Relaxed structures from a DFT study of these cases:
- a Si dangling bond (backed by two Si and one O) with added SH near the interface of HfO2 on Si(001)
- a Si dangling bond (backed by two Si and one O) near the interface of HfO2 on Si(001)

They can include metastable forms and reference structures, such as a clean host or a free molecule. Learned potentials proposed many of the starting structures, and made any amorphous part.

A periodic cell (H4Hf39O90SSi104), relaxed in r2SCAN:
238
Lattice="10.8885 0 0 0 10.8885 0 -0.3885 -0.5417 31.6355" pbc="T T T"
O 1.312 9.344 0.156
O 1.178 4.143 0.271
Si 7.632 8.378 0.382
Si 0.148 10.48 0.394
Si 5.351 10.704 0.419
Si 2.396 3.073 0.536
Si 10.86 5.19 0.645
Si 7.431 3.179 0.726
Si 5.816 4.975 0.719
Si 2.379 8.216 0.678
Si 1.222 1.314 1.666
Si 9.313 9.48 1.686
Si 6.52 1.336 1.828
Si 9.289 4.027 1.912
Si 3.959 4.11 1.919
Si 6.682 6.796 1.89
Si 3.914 9.5 1.867
Si 1.127 6.747 1.962
Si 7.996 -0.018 3.097
Si 10.71 2.603 3.13
Si 2.535 0.016 3.161
Si 5.265 8.125 3.217
Si 10.612 8.152 3.188
Si 5.2 2.658 3.266
Si 2.571 5.443 3.264
Si 8.036 5.47 3.283
Si 9.335 1.306 4.524
Si 1.17 4.018 4.516
Si 1.137 9.526 4.502
Si 6.646 9.52 4.513
Si 3.855 1.318 4.611
Si 6.606 4.064 4.554
Si 3.893 6.809 4.61
Si 9.364 6.807 4.641
Si 5.269 -0.038 5.902
Si 10.678 -0.035 5.904
Si 2.504 2.696 5.936
Si 7.98 2.691 5.883
Si 5.248 5.417 5.933
Si 10.736 5.402 5.913
Si 2.496 8.173 5.901
Si 7.966 8.171 5.929
Si 9.336 4.055 7.242
Si 1.137 1.334 7.269
Si 6.616 1.338 7.268
Si 3.877 4.06 7.293
Si 1.179 6.782 7.287
Si 6.608 6.798 7.268
Si 3.883 9.507 7.252
Si 9.329 9.509 7.297
Si 2.522 -0.02 8.598
Si 5.25 2.693 8.637
Si 10.673 2.704 8.616
Si 7.986 5.432 8.592
Si 5.225 8.138 8.616
Si 10.688 8.136 8.643
Si 7.964 -0.018 8.651
Si 2.531 5.426 8.662
Si 3.854 1.329 9.981
Si 9.334 1.356 9.995
Si 1.131 4.056 9.991
Si 6.628 4.091 9.956
Si 3.905 6.786 10.015
Si 9.324 6.764 9.996
Si 1.185 9.509 9.974
Si 6.569 9.498 9.984
Si 5.194 -0.037 11.345
Si 10.726 -0.001 11.325
Si 2.482 2.684 11.338
Si 7.989 2.758 11.322
Si 7.914 8.103 11.323
Si 5.273 5.41 11.355
Si 10.689 5.42 11.378
Si 2.534 8.156 11.35
Si 6.549 1.424 12.586
Si 9.318 9.496 12.567
Si 3.852 4.05 12.654
Si 1.204 6.779 12.708
Si 1.159 1.344 12.772
Si 9.335 4.072 12.768
Si 6.598 6.757 12.773
Si 3.855 9.494 12.768
Si 7.956 0.051 13.789
Si 10.651 8.15 13.947
Si 5.161 2.683 14.019
Si 2.602 5.42 14.077
Si 5.202 8.104 14.125
Si 2.509 -0.019 14.162
Si -0.153 2.754 14.156
Si 7.969 5.399 14.164
Si 6.669 9.605 15.154
Si 9.229 1.322 15.275
Si 6.443 4.051 15.424
Si 9.458 6.764 15.428
Si 1.082 9.445 15.4
Si 3.929 1.306 15.533
Si 1.28 4.109 15.528
Si 3.893 6.739 15.602
Si 8.11 8.358 16.434
Si 10.309 -0.266 16.569
Si 7.56 2.355 16.56
Si 1.984 7.669 16.63
Si 5.541 0.016 16.739
Si 0.366 5.906 16.758
Si 2.883 2.952 16.877
Si 5.089 5.212 17.071
H 8.189 4.828 17.206
O 9.169 9.502 17.202
O 6.615 1.193 17.273
O 6.99 7.649 17.331
O 4.006 4.008 17.537
O 10.59 0.433 18.032
S 8.389 3.763 18.003
H 2.201 8.112 18.024
O 5.016 9.933 17.965
O 2.336 2.283 18.261
O 0.134 5.529 18.309
O 5.689 5.768 18.486
Hf 5.981 7.977 19.042
Hf 9.241 10.231 19.33
O 7.726 8.984 19.414
Hf 1.023 1.376 19.487
O 1.692 10.277 19.549
O 3.918 7.882 19.573
Hf 3.699 9.993 19.716
O 8.125 0.932 19.88
O 10.614 2.812 19.853
O 8.639 6.134 19.868
O 4.371 1.046 19.958
Hf 10.172 4.828 19.983
O 6.025 2.973 20.103
Hf 3.991 3.15 20.254
O 10.128 8.732 20.314
Hf 6.898 4.901 20.447
O 2.518 4.534 20.506
O 5.505 9.69 20.633
O 6.553 7.074 20.709
O 10.513 0.352 20.804
Hf 6.297 0.852 20.804
O 8.6 3.813 20.897
O 4.86 5.037 21.044
O 2.128 1.948 21.088
Hf 3.365 6.594 21.133
Hf 8.408 7.821 21.16
Hf 9.251 1.996 21.454
Hf 0.881 9.564 21.493
O 0.387 5.26 21.571
O 1.551 7.631 21.584
O 2.975 10.052 21.645
O 7.634 9.935 21.89
O 7.336 1.902 22.223
O 4.073 2.876 22.275
Hf 1.704 3.796 22.316
O 4.465 7.641 22.321
O 9.173 6.36 22.435
O 6.917 4.96 22.509
O -0.16 2.806 22.603
O 5.261 0.45 22.664
Hf 3.222 0.85 22.76
Hf 5.711 9.106 22.771
O 3.073 5.435 22.943
O 10.219 8.74 22.867
Hf 0.196 6.758 23.01
Hf 5.051 4.536 23.234
O 7.435 7.967 23.22
O 1.115 -0.254 23.28
O 9.281 0.76 23.413
O 2.09 2.244 23.719
Hf 8.645 9.757 23.714
Hf 7.87 6.013 24.023
Hf 0.258 1.468 24.123
Hf 6.787 1.483 24.123
O 0.902 5.037 24.08
O 6.01 3.253 24.429
O 1.67 7.727 24.353
O 3.334 -0.274 24.505
O 5.758 5.992 24.532
O 6.702 10.348 24.456
O 4.991 8.583 24.763
O 9.972 6.654 24.852
Hf 2.649 5.995 24.965
O 3.689 4.244 25.106
O 8.575 4.426 25.224
Hf 1.689 9.57 25.279
O 5.138 1.331 25.599
O 0.287 2.861 25.566
O 8.903 9.623 25.706
O 0.773 0.395 25.828
O 8.021 1.516 25.771
Hf 10.549 4.805 25.782
O 7.683 7.065 25.833
Hf 4.808 10.268 25.911
Hf 5.705 7.252 26.108
Hf 4.407 2.997 26.416
O 3.69 6.838 26.502
O 1.44 5.669 26.564
Hf 9.442 7.776 26.575
O 0.382 8.704 26.747
O 3.08 9.485 26.804
Hf 7.824 3.291 26.853
O 5.963 4.189 26.91
O 6.257 9.196 27.062
Hf 8.04 -0.138 27.314
Hf 0.509 1.829 27.383
O 2.539 2.697 27.359
O 9.798 3.384 27.371
O 9.916 5.995 27.519
O 4.522 0.323 27.948
O 9.846 0.499 27.872
O 7.118 1.697 28.019
Hf 2.367 6.682 28.133
O 6.154 6.73 28.117
O 8.925 8.902 28.218
O 1.459 0.226 28.576
O 3.705 5.294 28.683
Hf -0.044 9.723 28.7
O 4.762 2.953 28.785
O 7.851 4.322 28.753
Hf 3.147 9.938 28.826
Hf 5.886 4.89 28.891
Hf 10.118 4.634 29.027
O 1.663 8.472 29.022
O 0.559 2.986 29.105
O 6.961 -0.446 29.202
Hf 2.536 3.632 29.165
O 1.229 5.379 29.196
O 4.394 8.428 29.239
Hf 6.377 8.48 29.181
Hf 5.665 1.166 29.284
O 7.494 7.353 30.495
O 10.204 10.25 30.515
O 4.423 -0.043 30.637
O 2.788 2.433 30.75
O 5.362 4.877 30.802
H 7.256 2.303 30.88
O 9.772 5.135 30.914
H 2.646 6.993 31.163
O 6.082 9.014 31.578

A periodic cell (H4Hf39O90SSi104), relaxed in r2SCAN:
238
Lattice="10.8885 0 0 0 10.8885 0 -0.3885 -0.5417 31.6355" pbc="T T T"
O 1.302 9.335 0.155
O 1.176 4.138 0.27
Si 7.626 8.372 0.379
Si 0.145 10.478 0.396
Si 5.344 10.699 0.415
Si 2.394 3.069 0.536
Si 10.859 5.185 0.649
Si 7.427 3.173 0.725
Si 5.814 4.97 0.719
Si 2.372 8.211 0.678
Si 1.221 1.309 1.668
Si 9.307 9.473 1.683
Si 6.515 1.329 1.826
Si 9.286 4.02 1.911
Si 3.956 4.105 1.92
Si 6.678 6.79 1.89
Si 3.908 9.494 1.865
Si 1.125 6.741 1.965
Si 7.99 -0.027 3.095
Si 10.706 2.596 3.13
Si 2.531 0.009 3.162
Si 5.26 8.118 3.215
Si 10.606 8.146 3.188
Si 5.195 2.65 3.265
Si 2.567 5.436 3.266
Si 8.032 5.463 3.283
Si 9.33 1.297 4.522
Si 1.166 4.009 4.517
Si 1.132 9.518 4.503
Si 6.641 9.511 4.513
Si 3.851 1.311 4.612
Si 6.602 4.056 4.553
Si 3.889 6.801 4.611
Si 9.36 6.799 4.641
Si 5.264 -0.048 5.902
Si 10.672 -0.044 5.905
Si 2.498 2.687 5.937
Si 7.975 2.681 5.882
Si 5.244 5.408 5.934
Si 10.731 5.393 5.914
Si 2.491 8.164 5.901
Si 7.96 8.162 5.929
Si 9.331 4.044 7.242
Si 1.131 1.325 7.27
Si 6.612 1.328 7.268
Si 3.872 4.05 7.294
Si 1.175 6.771 7.287
Si 6.603 6.788 7.27
Si 3.878 9.497 7.253
Si 9.324 9.5 7.298
Si 2.516 -0.031 8.599
Si 5.245 2.681 8.637
Si 10.667 2.693 8.618
Si 7.98 5.419 8.591
Si 5.218 8.128 8.618
Si 10.682 8.125 8.644
Si 7.958 -0.028 8.652
Si 2.525 5.416 8.664
Si 3.848 1.318 9.981
Si 9.328 1.344 9.997
Si 1.126 4.046 9.993
Si 6.623 4.079 9.957
Si 9.32 6.749 9.995
Si 3.899 6.775 10.019
Si 1.181 9.497 9.975
Si 6.563 9.487 9.986
Si 5.187 -0.047 11.347
Si 10.719 -0.016 11.326
Si 2.476 2.672 11.339
Si 7.984 2.748 11.326
Si 7.906 8.085 11.319
Si 5.266 5.395 11.356
Si 10.685 5.41 11.382
Si 2.526 8.144 11.355
Si 6.54 1.416 12.588
Si 9.315 9.47 12.561
Si 3.844 4.037 12.657
Si 1.197 6.769 12.717
Si 1.152 1.331 12.771
Si 9.33 4.064 12.773
Si 6.595 6.737 12.773
Si 3.85 9.482 12.771
Si 7.947 0.024 13.77
Si 5.155 2.679 14.027
Si 10.637 8.131 13.961
Si 2.598 5.408 14.085
Si 5.195 8.082 14.122
Si 2.499 -0.032 14.163
Si -0.157 2.74 14.156
Si 7.963 5.386 14.173
Si 6.664 9.582 15.142
Si 9.215 1.298 15.245
Si 6.447 4.04 15.434
Si 9.447 6.74 15.446
Si 1.076 9.431 15.406
Si 3.921 1.294 15.532
Si 1.275 4.096 15.536
Si 3.891 6.726 15.614
Si 8.111 8.352 16.435
Si 7.542 2.307 16.532
Si 10.304 -0.264 16.564
Si 1.972 7.651 16.639
Si 5.525 -0.014 16.724
Si 0.35 5.885 16.771
Si 2.893 2.95 16.881
Si 5.109 5.202 17.078
O 9.169 9.502 17.207
O 6.605 1.146 17.264
O 6.978 7.67 17.337
O 4.017 4.003 17.552
S 8.445 3.719 17.82
O 10.582 0.454 18.025
H 2.192 8.101 18.032
O 5 9.915 17.961
O 2.351 2.29 18.273
O 0.13 5.505 18.328
H 9.338 2.922 18.462
O 5.719 5.753 18.494
Hf 5.982 7.995 19.042
Hf 9.244 10.239 19.327
O 7.728 8.997 19.422
Hf 1.032 1.385 19.488
O 1.691 10.29 19.549
O 3.92 7.89 19.579
Hf 3.7 10.004 19.714
O 10.62 2.845 19.824
O 8.13 0.934 19.889
O 8.648 6.167 19.878
O 4.369 1.06 19.954
Hf 10.185 4.89 20.033
O 6.024 2.99 20.091
Hf 3.989 3.166 20.234
O 10.13 8.752 20.327
Hf 6.895 4.924 20.42
O 2.52 4.548 20.508
O 5.508 9.71 20.631
O 6.554 7.091 20.711
O 10.516 0.377 20.802
Hf 6.295 0.875 20.797
O 8.599 3.821 20.831
O 4.863 5.053 21.038
O 2.124 1.962 21.089
Hf 3.37 6.61 21.139
Hf 8.403 7.841 21.169
Hf 9.251 2.012 21.447
Hf 0.885 9.584 21.497
O 0.417 5.291 21.597
O 1.558 7.656 21.593
O 2.978 10.07 21.644
O 7.634 9.944 21.899
O 7.343 1.926 22.214
O 4.067 2.897 22.266
Hf 1.728 3.81 22.326
O 4.47 7.66 22.322
O 9.191 6.375 22.436
O 6.932 4.978 22.49
O -0.157 2.827 22.59
O 5.268 0.472 22.66
Hf 3.228 0.866 22.759
Hf 5.716 9.125 22.773
O 3.087 5.449 22.949
O 10.23 8.762 22.885
Hf 0.211 6.786 23.031
Hf 5.067 4.549 23.223
O 7.442 7.978 23.225
O 1.12 -0.23 23.277
O 9.277 0.779 23.415
O 2.093 2.26 23.722
Hf 8.648 9.771 23.722
Hf 7.879 6.021 24.019
Hf 0.258 1.488 24.119
Hf 6.798 1.498 24.117
O 0.916 5.053 24.092
O 6.032 3.269 24.409
O 1.684 7.741 24.363
O 3.341 -0.257 24.502
O 5.768 6.003 24.526
O 6.699 10.362 24.458
O 4.995 8.595 24.763
O 9.981 6.669 24.859
Hf 2.664 6.002 24.974
O 3.702 4.251 25.112
O 8.585 4.439 25.226
Hf 1.694 9.587 25.282
O 5.145 1.351 25.596
O 0.291 2.876 25.565
O 8.898 9.636 25.712
O 0.772 0.413 25.823
O 8.024 1.527 25.774
Hf 10.559 4.822 25.789
O 7.691 7.074 25.832
Hf 4.816 10.284 25.908
Hf 5.714 7.265 26.105
Hf 4.407 3.004 26.429
O 3.704 6.849 26.509
O 1.452 5.684 26.574
Hf 9.446 7.789 26.581
O 0.382 8.725 26.743
O 3.084 9.501 26.8
Hf 7.832 3.301 26.854
O 5.971 4.192 26.91
O 6.259 9.204 27.063
Hf 8.043 -0.128 27.323
Hf 0.511 1.842 27.383
O 2.539 2.707 27.364
O 9.806 3.398 27.372
O 9.924 6.01 27.525
O 4.528 0.334 27.946
O 9.849 0.512 27.875
O 7.125 1.706 28.026
Hf 2.386 6.694 28.145
O 6.161 6.737 28.114
O 8.931 8.914 28.223
O 1.464 0.238 28.572
O 3.714 5.297 28.686
Hf -0.04 9.735 28.703
O 4.766 2.958 28.785
O 7.858 4.331 28.754
Hf 3.15 9.95 28.825
Hf 5.894 4.897 28.892
Hf 10.126 4.646 29.032
O 1.664 8.486 29.02
O 0.562 2.997 29.107
O 6.959 -0.443 29.205
Hf 2.538 3.64 29.172
O 1.239 5.39 29.203
O 4.381 8.42 29.223
Hf 6.368 8.483 29.182
Hf 5.67 1.174 29.288
O 7.486 7.349 30.49
O 10.207 10.26 30.517
O 4.419 -0.05 30.629
O 2.789 2.433 30.75
O 5.365 4.873 30.802
H 7.249 2.298 30.878
O 9.774 5.138 30.918
H 2.639 6.989 31.161
O 6.072 9.007 31.57

A periodic cell (H4Hf39O90SSi104), relaxed in r2SCAN:
238
Lattice="10.8885 0 0 0 10.8885 0 -0.3885 -0.5417 31.6355" pbc="T T T"
O 1.304 9.339 0.156
O 1.175 4.141 0.271
Si 7.626 8.373 0.381
Si 0.142 10.478 0.396
Si 5.344 10.699 0.419
Si 2.392 3.07 0.537
Si 10.858 5.188 0.649
Si 7.425 3.176 0.724
Si 5.81 4.972 0.721
Si 2.372 8.213 0.678
Si 1.218 1.311 1.666
Si 9.306 9.475 1.684
Si 6.514 1.332 1.826
Si 9.284 4.023 1.91
Si 3.954 4.106 1.921
Si 6.676 6.792 1.891
Si 3.907 9.496 1.866
Si 1.123 6.744 1.965
Si 7.989 -0.024 3.095
Si 10.704 2.599 3.129
Si 2.529 0.012 3.16
Si 5.259 8.121 3.216
Si 10.605 8.149 3.188
Si 5.194 2.653 3.265
Si 2.565 5.439 3.265
Si 8.031 5.466 3.282
Si 9.329 1.301 4.521
Si 1.164 4.013 4.515
Si 1.131 9.522 4.501
Si 6.64 9.515 4.512
Si 3.849 1.314 4.61
Si 6.601 4.06 4.552
Si 3.887 6.805 4.61
Si 9.358 6.802 4.64
Si 5.262 -0.044 5.9
Si 10.67 -0.039 5.903
Si 2.497 2.691 5.935
Si 7.973 2.685 5.88
Si 5.242 5.412 5.932
Si 10.73 5.396 5.911
Si 2.489 8.168 5.899
Si 7.959 8.166 5.927
Si 9.329 4.049 7.239
Si 3.876 9.501 7.25
Si 1.129 1.329 7.268
Si 6.609 1.333 7.263
Si 3.87 4.055 7.291
Si 1.173 6.776 7.284
Si 6.601 6.793 7.268
Si 9.322 9.505 7.294
Si 2.514 -0.026 8.596
Si 7.955 -0.022 8.647
Si 5.243 2.686 8.633
Si 10.666 2.699 8.615
Si 7.979 5.424 8.588
Si 5.217 8.133 8.614
Si 10.681 8.13 8.639
Si 2.524 5.422 8.659
Si 3.847 1.324 9.976
Si 9.325 1.35 9.992
Si 1.125 4.052 9.988
Si 6.621 4.084 9.952
Si 3.897 6.781 10.014
Si 9.318 6.756 9.99
Si 1.178 9.503 9.971
Si 6.56 9.496 9.98
Si 5.185 -0.04 11.344
Si 10.716 -0.01 11.319
Si 2.475 2.679 11.332
Si 7.981 2.753 11.321
Si 5.265 5.401 11.35
Si 2.524 8.149 11.35
Si 7.905 8.095 11.31
Si 10.684 5.417 11.376
Si 6.539 1.422 12.586
Si 9.312 9.478 12.556
Si 3.845 4.043 12.652
Si 1.196 6.774 12.712
Si 1.149 1.338 12.761
Si 9.33 4.069 12.764
Si 6.591 6.75 12.761
Si 3.846 9.488 12.766
Si 7.946 0.03 13.769
Si 5.157 2.688 14.024
Si 10.638 8.142 13.954
Si -0.158 2.746 14.148
Si 2.597 5.412 14.078
Si 5.191 8.088 14.115
Si 2.493 -0.023 14.153
Si 7.967 5.404 14.154
Si 6.659 9.587 15.138
Si 9.213 1.311 15.244
Si 6.445 4.078 15.416
Si 9.444 6.754 15.437
Si 1.068 9.445 15.402
Si 3.911 1.3 15.522
Si 1.275 4.099 15.529
Si 3.884 6.734 15.607
Si 8.102 8.358 16.433
Si 7.527 2.342 16.496
Si 10.294 -0.256 16.568
Si 1.968 7.663 16.627
Si 5.512 -0.008 16.711
Si 0.351 5.894 16.754
Si 2.887 2.95 16.88
Si 5.098 5.212 17.074
O 6.587 1.172 17.214
O 9.16 9.506 17.207
O 6.974 7.67 17.337
O 4.017 4.001 17.538
O 10.577 0.444 18.034
H 2.185 8.101 18.024
O 4.999 9.929 17.96
S 8.336 3.54 18.055
O 2.344 2.287 18.273
O 0.128 5.512 18.307
O 5.695 5.766 18.493
H 8.437 2.439 18.838
Hf 5.975 7.984 19.044
Hf 9.247 10.223 19.334
O 7.724 8.992 19.426
Hf 1.022 1.382 19.49
O 3.913 7.885 19.578
O 1.687 10.283 19.557
Hf 3.695 9.997 19.716
O 8.132 0.94 19.889
O 10.635 2.829 19.886
O 8.641 6.143 19.881
O 4.37 1.046 19.97
Hf 10.179 4.848 19.991
O 6.019 2.965 20.129
Hf 3.986 3.149 20.254
O 10.129 8.733 20.322
Hf 6.891 4.908 20.432
O 2.516 4.537 20.51
O 5.501 9.694 20.637
O 6.549 7.077 20.709
O 10.51 0.359 20.813
Hf 6.293 0.854 20.823
O 8.597 3.808 20.867
O 4.858 5.04 21.041
O 2.125 1.947 21.096
Hf 3.363 6.597 21.135
Hf 8.402 7.818 21.164
Hf 9.267 2.002 21.488
Hf 0.884 9.572 21.502
O 0.39 5.271 21.578
O 1.552 7.639 21.591
O 2.975 10.055 21.65
O 7.626 9.954 21.898
O 7.347 1.906 22.238
O 4.062 2.886 22.279
Hf 1.709 3.803 22.322
O 4.465 7.642 22.324
O 9.177 6.366 22.444
O 6.921 4.966 22.502
O -0.164 2.826 22.63
O 5.26 0.46 22.671
Hf 3.22 0.855 22.764
Hf 5.707 9.11 22.778
O 3.074 5.44 22.947
O 10.221 8.748 22.877
Hf 0.199 6.767 23.02
Hf 5.054 4.543 23.229
O 7.434 7.973 23.218
O 1.12 -0.246 23.287
O 9.295 0.762 23.422
O 2.091 2.25 23.726
Hf 8.643 9.762 23.718
Hf 7.871 6.013 24.025
Hf 0.265 1.473 24.141
Hf 6.785 1.49 24.134
O 0.906 5.045 24.087
O 6.008 3.26 24.426
O 1.674 7.734 24.358
O 3.337 -0.268 24.509
O 5.76 5.996 24.531
O 6.698 10.353 24.464
O 4.99 8.587 24.767
O 9.975 6.66 24.858
Hf 2.652 5.999 24.971
O 3.69 4.25 25.112
O 8.578 4.43 25.23
Hf 1.692 9.574 25.286
O 5.139 1.339 25.609
O 0.296 2.869 25.58
O 8.901 9.63 25.71
O 0.778 0.401 25.839
O 8.023 1.523 25.776
Hf 10.552 4.812 25.79
O 7.685 7.072 25.831
Hf 4.809 10.273 25.917
Hf 5.708 7.256 26.11
Hf 4.407 3.005 26.424
O 3.694 6.844 26.506
O 1.443 5.678 26.571
Hf 9.443 7.782 26.578
O 0.381 8.711 26.749
O 3.08 9.49 26.809
Hf 7.828 3.296 26.862
O 5.968 4.192 26.914
O 6.256 9.197 27.067
Hf 8.041 -0.135 27.322
Hf 0.511 1.835 27.395
O 2.542 2.702 27.369
O 9.801 3.392 27.378
O 9.917 6.002 27.524
O 9.846 0.505 27.877
O 4.523 0.325 27.953
O 7.12 1.699 28.026
Hf 2.377 6.69 28.141
O 6.158 6.732 28.117
O 8.927 8.908 28.221
O 1.46 0.231 28.584
O 3.71 5.296 28.683
Hf -0.044 9.727 28.705
O 4.766 2.956 28.79
O 7.853 4.326 28.76
Hf 3.147 9.943 28.834
Hf 5.889 4.894 28.896
Hf 10.123 4.642 29.034
O 1.661 8.478 29.025
O 0.562 2.994 29.113
O 6.959 -0.446 29.207
Hf 2.539 3.638 29.173
O 1.234 5.387 29.202
O 4.382 8.418 29.233
Hf 6.368 8.48 29.185
Hf 5.667 1.169 29.29
O 7.487 7.348 30.493
O 10.2 10.254 30.518
O 4.416 -0.051 30.634
O 2.788 2.432 30.752
O 5.355 4.878 30.805
H 7.248 2.301 30.878
O 9.772 5.14 30.919
H 2.638 6.99 31.161
O 6.073 9.008 31.574

A periodic cell (H4Hf39O90SSi104), relaxed in HSE06:
238
Lattice="10.8885 0 0 0 10.8885 0 -0.3885 -0.5417 31.6355" pbc="T T T"
O 1.317 9.354 0.186
O 1.17 4.139 0.306
Si 7.629 8.393 0.404
Si 0.152 10.488 0.405
Si 5.356 10.715 0.44
Si 2.393 3.079 0.558
Si 5.819 4.979 0.741
Si 10.859 5.194 0.66
Si 2.378 8.227 0.711
Si 7.429 3.188 0.768
Si 1.219 1.321 1.685
Si 9.314 9.491 1.7
Si 6.517 1.342 1.858
Si 9.289 4.04 1.934
Si 3.958 4.116 1.936
Si 6.678 6.806 1.905
Si 3.913 9.514 1.888
Si 1.122 6.752 1.979
Si 7.997 -0.012 3.114
Si 10.708 2.611 3.144
Si 2.531 0.025 3.178
Si 5.263 8.133 3.232
Si 10.606 8.159 3.201
Si 5.194 2.665 3.284
Si 2.568 5.45 3.277
Si 8.031 5.482 3.297
Si 9.332 1.315 4.536
Si 1.168 4.024 4.526
Si 1.133 9.532 4.511
Si 6.645 9.526 4.524
Si 3.849 1.327 4.627
Si 6.603 4.073 4.562
Si 3.889 6.817 4.62
Si 9.359 6.816 4.654
Si 5.266 -0.032 5.908
Si 10.674 -0.029 5.911
Si 2.498 2.704 5.946
Si 7.974 2.698 5.889
Si 5.243 5.423 5.938
Si 10.733 5.408 5.918
Si 2.49 8.179 5.907
Si 7.961 8.178 5.938
Si 9.331 4.062 7.244
Si 1.131 1.34 7.272
Si 6.611 1.344 7.27
Si 3.872 4.066 7.297
Si 1.174 6.787 7.29
Si 6.602 6.804 7.271
Si 3.878 9.512 7.254
Si 9.324 9.517 7.301
Si 2.517 -0.016 8.596
Si 5.244 2.698 8.636
Si 10.666 2.708 8.614
Si 7.98 5.438 8.589
Si 5.218 8.143 8.614
Si 10.682 8.141 8.642
Si 7.958 -0.012 8.651
Si 2.525 5.432 8.662
Si 6.622 4.096 9.95
Si 3.849 1.333 9.975
Si 9.328 1.361 9.991
Si 1.124 4.06 9.985
Si 3.899 6.792 10.011
Si 9.317 6.769 9.992
Si 1.179 9.515 9.969
Si 6.562 9.503 9.979
Si 5.188 -0.032 11.338
Si 10.718 0.002 11.316
Si 2.474 2.685 11.326
Si 7.982 2.763 11.312
Si 5.267 5.414 11.345
Si 7.906 8.108 11.313
Si 2.526 8.161 11.34
Si 10.681 5.423 11.367
Si 6.544 1.43 12.574
Si 3.845 4.051 12.636
Si 9.309 9.5 12.556
Si 1.194 6.782 12.691
Si 1.152 1.346 12.759
Si 9.326 4.075 12.756
Si 6.591 6.761 12.76
Si 3.847 9.498 12.755
Si 7.948 0.056 13.777
Si 10.641 8.151 13.928
Si 5.154 2.688 14
Si 2.591 5.42 14.049
Si 2.5 -0.018 14.146
Si -0.162 2.755 14.137
Si 7.96 5.403 14.148
Si 5.193 8.107 14.106
Si 6.657 9.608 15.138
Si 9.223 1.326 15.262
Si 6.433 4.059 15.406
Si 9.449 6.768 15.408
Si 1.071 9.443 15.379
Si 3.924 1.31 15.507
Si 1.271 4.112 15.498
Si 3.878 6.735 15.566
Si 8.102 8.364 16.415
Si 7.548 2.36 16.536
Si 10.3 -0.269 16.556
Si 1.972 7.66 16.596
Si 5.529 0.022 16.72
Si 0.352 5.901 16.731
Si 2.871 2.952 16.844
Si 5.067 5.218 17.042
O 6.607 1.198 17.242
H 8.182 4.821 17.173
O 9.159 9.504 17.186
O 6.985 7.669 17.319
O 3.989 4.011 17.492
O 10.59 0.415 18.021
S 8.348 3.769 17.992
H 2.209 8.096 17.989
O 5.004 9.954 17.952
O 2.313 2.271 18.213
O 0.112 5.515 18.277
O 5.654 5.787 18.451
Hf 5.982 7.968 19.034
Hf 9.243 10.222 19.322
O 7.734 8.966 19.417
Hf 1.029 1.373 19.469
O 1.701 10.282 19.543
O 3.92 7.893 19.571
Hf 3.708 10 19.715
O 10.612 2.802 19.841
O 8.126 0.911 19.89
O 8.643 6.118 19.879
O 4.377 1.052 19.975
Hf 10.175 4.815 19.965
O 6.03 2.97 20.124
Hf 4.002 3.153 20.279
O 10.126 8.732 20.317
O 2.532 4.543 20.511
Hf 6.909 4.89 20.47
O 5.512 9.694 20.629
O 6.558 7.056 20.693
O 10.522 0.347 20.786
Hf 6.3 0.846 20.817
O 8.609 3.799 20.887
O 2.136 1.963 21.07
O 4.869 5.034 21.056
Hf 3.372 6.597 21.133
Hf 8.405 7.813 21.155
Hf 9.26 1.984 21.447
Hf 0.882 9.563 21.486
O 0.384 5.255 21.559
O 1.553 7.629 21.582
O 2.97 10.055 21.637
O 7.629 9.922 21.898
O 7.35 1.884 22.239
O 4.07 2.88 22.287
Hf 1.702 3.799 22.311
O 4.472 7.643 22.317
O 9.175 6.363 22.441
O 6.924 4.944 22.524
O -0.155 2.798 22.595
O 5.258 0.447 22.669
Hf 3.217 0.844 22.756
Hf 5.715 9.104 22.778
O 3.076 5.443 22.942
O 10.227 8.739 22.866
Hf 0.195 6.756 23.004
Hf 5.048 4.543 23.242
O 7.439 7.96 23.218
O 1.129 -0.251 23.274
O 9.306 0.742 23.406
O 2.088 2.243 23.705
Hf 8.647 9.751 23.712
Hf 7.878 6.009 24.031
Hf 0.264 1.466 24.117
Hf 6.771 1.479 24.133
O 0.906 5.042 24.077
O 5.973 3.24 24.445
O 1.665 7.728 24.353
O 3.343 -0.282 24.503
O 5.776 5.986 24.539
O 6.708 10.344 24.45
O 5.005 8.574 24.771
O 9.974 6.644 24.853
Hf 2.644 6.002 24.962
O 3.691 4.259 25.1
O 8.581 4.42 25.239
Hf 1.694 9.572 25.275
O 5.141 1.316 25.618
O 0.291 2.856 25.565
O 8.902 9.612 25.705
O 0.785 0.398 25.82
O 8.013 1.512 25.772
Hf 10.554 4.8 25.785
O 7.692 7.061 25.838
Hf 4.811 10.255 25.916
Hf 5.717 7.243 26.118
Hf 4.422 3.005 26.395
O 3.695 6.834 26.501
O 1.447 5.67 26.563
Hf 9.456 7.772 26.573
O 0.384 8.713 26.742
O 3.084 9.486 26.802
Hf 7.842 3.282 26.873
O 5.978 4.17 26.925
O 6.258 9.178 27.067
Hf 8.057 -0.147 27.319
Hf 0.528 1.825 27.379
O 2.561 2.693 27.357
O 9.818 3.386 27.375
O 9.931 5.99 27.522
O 9.864 0.494 27.867
O 4.54 0.297 27.959
O 7.145 1.682 28.034
Hf 2.382 6.667 28.134
O 6.158 6.717 28.129
O 8.946 8.902 28.214
O 1.471 0.217 28.574
O 3.72 5.277 28.682
Hf -0.033 9.721 28.701
O 4.778 2.935 28.801
O 7.862 4.311 28.758
Hf 3.154 9.928 28.822
Hf 5.893 4.871 28.906
Hf 10.141 4.629 29.032
O 1.673 8.46 29.01
O 0.579 2.982 29.096
O 6.974 -0.463 29.198
Hf 2.554 3.617 29.169
O 1.252 5.364 29.198
O 4.396 8.424 29.249
Hf 6.375 8.47 29.186
Hf 5.683 1.148 29.285
O 7.487 7.37 30.519
O 10.226 10.248 30.522
O 4.446 -0.036 30.652
O 2.779 2.443 30.773
O 5.376 4.857 30.819
H 7.257 2.308 30.925
O 9.791 5.126 30.918
H 2.644 7.006 31.196
O 6.083 9.026 31.612
